Relaxed surfaces of Ra4CuAsS3 (P63/mmc)

Miller indices refer to the conventional cell with roughly a = 4.6 Å, c = 32.9 Å. A slab's termination, or an adsorbate's site, needn't be the most stable one. Unless it was free, the lattice is the bulk crystal's, which may come from another functional.

A (1 1 -2 16) slab (14 As, 14 Cu, 56 Ra and 42 S atoms), relaxed in r2SCAN with the first 54 atoms held:
126
Lattice="7.9216 0 0 0 49.1367 0 0 0 25.5123" pbc="T T F"
Ra 0 11.451 11.013
Ra 0 36.019 11.013
S 6.601 8.445 11.086
S 1.32 33.013 11.086
S 3.961 2.432 11.23
Ra 5.281 5.439 11.158
As 1.32 14.716 11.23
Cu 6.601 14.716 11.23
S 3.961 27.001 11.23
Ra 2.641 30.007 11.158
Cu 1.32 39.285 11.23
As 6.601 39.285 11.23
Ra 5.281 23.994 11.302
Ra 2.641 48.563 11.302
Ra 0 17.982 11.447
S 6.601 20.988 11.374
Ra 0 42.55 11.447
S 1.32 45.556 11.374
Ra 3.961 9.748 12.539
Ra 3.961 34.316 12.539
S 2.641 6.742 12.612
S 5.281 31.311 12.612
Ra 1.32 3.736 12.684
Ra 6.601 28.304 12.684
S 0 0.729 12.756
Cu 2.641 13.014 12.756
As 5.281 13.014 12.756
Ra 1.32 22.292 12.828
S 0 25.298 12.756
As 2.641 37.582 12.756
Cu 5.281 37.582 12.756
Ra 6.601 46.86 12.828
S 2.641 19.285 12.9
S 5.281 43.853 12.9
Ra 3.961 16.279 12.973
Ra 3.961 40.848 12.973
S 6.601 5.04 14.138
Ra 0 8.045 14.066
S 1.32 29.608 14.138
Ra 0 32.614 14.066
Ra 5.281 2.033 14.21
Ra 2.641 26.601 14.21
As 1.32 11.311 14.283
Cu 6.601 11.311 14.283
S 3.961 23.595 14.283
Cu 1.32 35.879 14.283
As 6.601 35.879 14.283
S 3.961 48.163 14.283
S 6.601 17.582 14.427
Ra 5.281 20.589 14.355
S 1.32 42.151 14.427
Ra 2.641 45.157 14.355
Ra 0 14.576 14.5
Ra 0 39.145 14.5
Ra 7.824 14.768 8.042
Ra 0.097 39.336 8.042
Ra 5.155 8.97 8.242
S 6.47 11.918 8.197
Ra 2.767 33.538 8.242
S 1.452 36.486 8.197
S 3.865 5.982 8.336
As 1.214 18.091 8.308
S 4.057 30.55 8.336
As 6.708 42.659 8.308
Ra 2.538 3.009 8.381
Ra 5.384 27.577 8.381
Ra 0.017 21.568 8.502
S 6.671 24.555 8.48
Ra 7.905 46.136 8.502
S 1.25 49.123 8.48
Cu 6.844 17.643 8.622
Cu 1.078 42.211 8.622
S 2.676 10.147 9.627
Ra 3.949 13.147 9.566
S 5.245 34.716 9.627
Ra 3.973 37.715 9.566
Ra 1.344 7.168 9.706
As 5.176 16.347 9.726
Cu 2.524 16.405 9.665
Ra 6.577 31.737 9.706
As 2.746 40.916 9.726
Cu 5.397 40.973 9.665
Ra 6.636 1.151 9.835
S 0.05 4.147 9.76
Ra 1.286 25.719 9.835
S 7.872 28.715 9.76
Ra 3.861 19.637 9.88
S 2.558 22.653 9.876
Ra 4.061 44.206 9.88
S 5.363 47.221 9.876
S 2.558 3.375 15.637
Ra 3.861 6.39 15.633
S 5.363 27.943 15.637
Ra 4.061 30.958 15.633
Ra 1.286 0.308 15.677
Ra 6.636 24.877 15.677
Cu 2.524 9.622 15.847
As 5.176 9.68 15.786
Ra 1.344 18.859 15.806
S 0.05 21.88 15.753
As 2.746 34.248 15.786
Cu 5.397 34.191 15.847
Ra 6.577 43.428 15.806
S 7.872 46.449 15.753
Ra 3.949 12.881 15.946
S 2.676 15.88 15.886
Ra 3.973 37.449 15.946
S 5.245 40.449 15.886
Cu 6.844 8.384 16.89
Cu 1.078 32.953 16.89
S 6.671 1.473 17.032
Ra 0.017 4.46 17.01
S 1.25 26.041 17.032
Ra 7.905 29.028 17.01
Ra 2.538 23.018 17.131
Ra 5.384 47.587 17.131
As 1.214 7.937 17.205
S 3.865 20.046 17.176
As 6.708 32.505 17.205
S 4.057 44.614 17.176
S 6.47 14.11 17.315
Ra 5.155 17.057 17.271
S 1.452 38.678 17.315
Ra 2.767 41.626 17.271
Ra 7.824 11.26 17.47
Ra 0.097 35.828 17.47

A (10-16) slab (8 As, 8 Cu, 32 Ra and 24 S atoms), relaxed in r2SCAN with the first 32 atoms held:
72
Lattice="4.5735 0 0 0 40.5029 0 0 0 27.9876" pbc="T T F"
Cu 2.287 14.497 11.856
As 0 34.748 11.856
Ra 0 17.167 12.16
Ra 2.287 37.419 12.16
S 0 39.774 12.236
Ra 2.287 1.628 12.313
S 0 3.984 12.39
S 2.287 24.235 12.39
Ra 2.287 6.34 12.467
S 0 8.696 12.544
Ra 2.287 11.051 12.62
Ra 0 31.303 12.62
As 0 13.722 12.925
Cu 2.287 33.973 12.925
Ra 2.287 21.104 13.382
S 0 28.173 13.613
S 2.287 17.973 14.375
Ra 0 25.042 14.605
Cu 0 12.173 15.063
As 2.287 32.424 15.063
Ra 2.287 14.843 15.368
Ra 0 35.095 15.368
S 2.287 37.45 15.444
Ra 0 39.806 15.521
S 2.287 1.66 15.597
S 0 21.911 15.597
Ra 0 4.016 15.674
S 2.287 6.372 15.751
Ra 0 8.727 15.827
Ra 2.287 28.979 15.827
As 2.287 11.398 16.132
Cu 0 31.649 16.132
S 2.287 22.375 8.148
Ra 0 29.598 8.275
As 2.287 37.303 8.762
Ra 0 39.919 8.905
Ra 2.287 19.623 9.003
S 2.287 1.739 9.068
Ra 0 4.03 9.134
Cu 0 16.284 9.145
S 2.287 6.363 9.214
Ra 0 8.627 9.282
S 0 26.952 9.296
Cu 0 36.685 9.318
S 2.287 10.949 9.365
Ra 0 13.148 9.414
Ra 2.287 34.099 9.551
As 2.287 15.85 9.724
Ra 0 23.601 9.745
S 2.287 30.777 10.008
S 0 20.157 11.111
Ra 2.287 27.217 11.424
Ra 0 18.929 16.563
S 2.287 25.989 16.877
S 0 15.37 17.979
Ra 2.287 22.545 18.243
As 0 30.296 18.263
Ra 0 12.047 18.437
Ra 2.287 32.998 18.574
S 0 35.197 18.622
Cu 2.287 9.461 18.67
S 2.287 19.194 18.691
Ra 2.287 37.519 18.705
Cu 2.287 29.863 18.842
S 0 39.783 18.774
Ra 2.287 1.614 18.853
S 0 3.905 18.92
Ra 0 26.523 18.985
Ra 2.287 6.228 19.082
As 0 8.843 19.226
Ra 2.287 16.548 19.713
S 0 23.771 19.839

A (11-20) slab (10 As, 10 Cu, 40 Ra and 30 S atoms), relaxed in r2SCAN with the first 18 atoms held:
90
Lattice="7.9216 0 0 0 32.7981 0 0 0 25.0671" pbc="T T F"
S 0 0 12.534
Ra 2.641 1.953 12.534
S 5.281 3.906 12.534
Ra 0 5.858 12.534
As 2.641 8.2 12.534
Cu 5.281 8.2 12.534
Ra 0 10.541 12.534
S 5.281 12.493 12.534
Ra 2.641 14.446 12.534
S 0 16.399 12.534
Ra 5.281 18.352 12.534
S 2.641 20.305 12.534
Ra 0 22.257 12.534
Cu 2.641 24.599 12.534
As 5.281 24.599 12.534
Ra 0 26.94 12.534
S 2.641 28.892 12.534
Ra 5.281 30.845 12.534
S 0 0 7.986
Ra 2.576 1.942 7.957
S 5.169 3.85 8.049
S 5.169 12.549 8.049
Ra 2.576 14.457 7.957
S 0 16.399 7.986
Ra 5.346 18.341 7.957
S 2.752 20.249 8.049
S 2.752 28.948 8.049
Ra 5.346 30.856 7.957
Ra 7.63 5.918 8.094
As 2.341 8.2 8.104
Ra 7.63 10.481 8.094
Ra 0.291 22.317 8.094
As 5.581 24.599 8.104
Ra 0.291 26.88 8.094
Cu 4.623 8.2 8.681
Cu 3.299 24.599 8.681
S 3.961 0 10.115
Ra 6.58 1.909 10.136
S 1.232 3.857 10.119
S 1.232 12.543 10.119
Ra 6.58 14.49 10.136
S 3.961 16.399 10.115
Ra 1.341 18.308 10.136
S 6.689 20.256 10.119
S 6.689 28.942 10.119
Ra 1.341 30.889 10.136
Ra 3.863 5.665 10.245
Ra 3.863 10.734 10.245
Ra 4.058 22.064 10.245
Ra 4.058 27.133 10.245
As 6.415 8.2 10.317
As 1.507 24.599 10.317
Cu 1.639 8.2 10.353
Cu 6.283 24.599 10.353
Cu 1.639 8.2 14.714
As 6.415 8.2 14.75
As 1.507 24.599 14.75
Cu 6.283 24.599 14.714
Ra 3.863 5.665 14.822
Ra 3.863 10.734 14.822
Ra 4.058 22.064 14.822
Ra 4.058 27.133 14.822
Ra 6.58 1.909 14.932
S 1.232 3.857 14.948
S 1.232 12.543 14.948
Ra 6.58 14.49 14.932
Ra 1.341 18.308 14.932
S 6.689 20.256 14.948
S 6.689 28.942 14.948
Ra 1.341 30.889 14.932
S 3.961 0 14.952
S 3.961 16.399 14.952
Cu 4.623 8.2 16.386
Cu 3.299 24.599 16.386
S 5.169 3.85 17.018
Ra 7.63 5.918 16.973
As 2.341 8.2 16.963
Ra 7.63 10.481 16.973
S 5.169 12.549 17.018
S 2.752 20.249 17.018
Ra 0.291 22.317 16.973
As 5.581 24.599 16.963
Ra 0.291 26.88 16.973
S 2.752 28.948 17.018
S 0 0 17.081
Ra 2.576 1.942 17.11
Ra 2.576 14.457 17.11
S 0 16.399 17.081
Ra 5.346 18.341 17.11
Ra 5.346 30.856 17.11
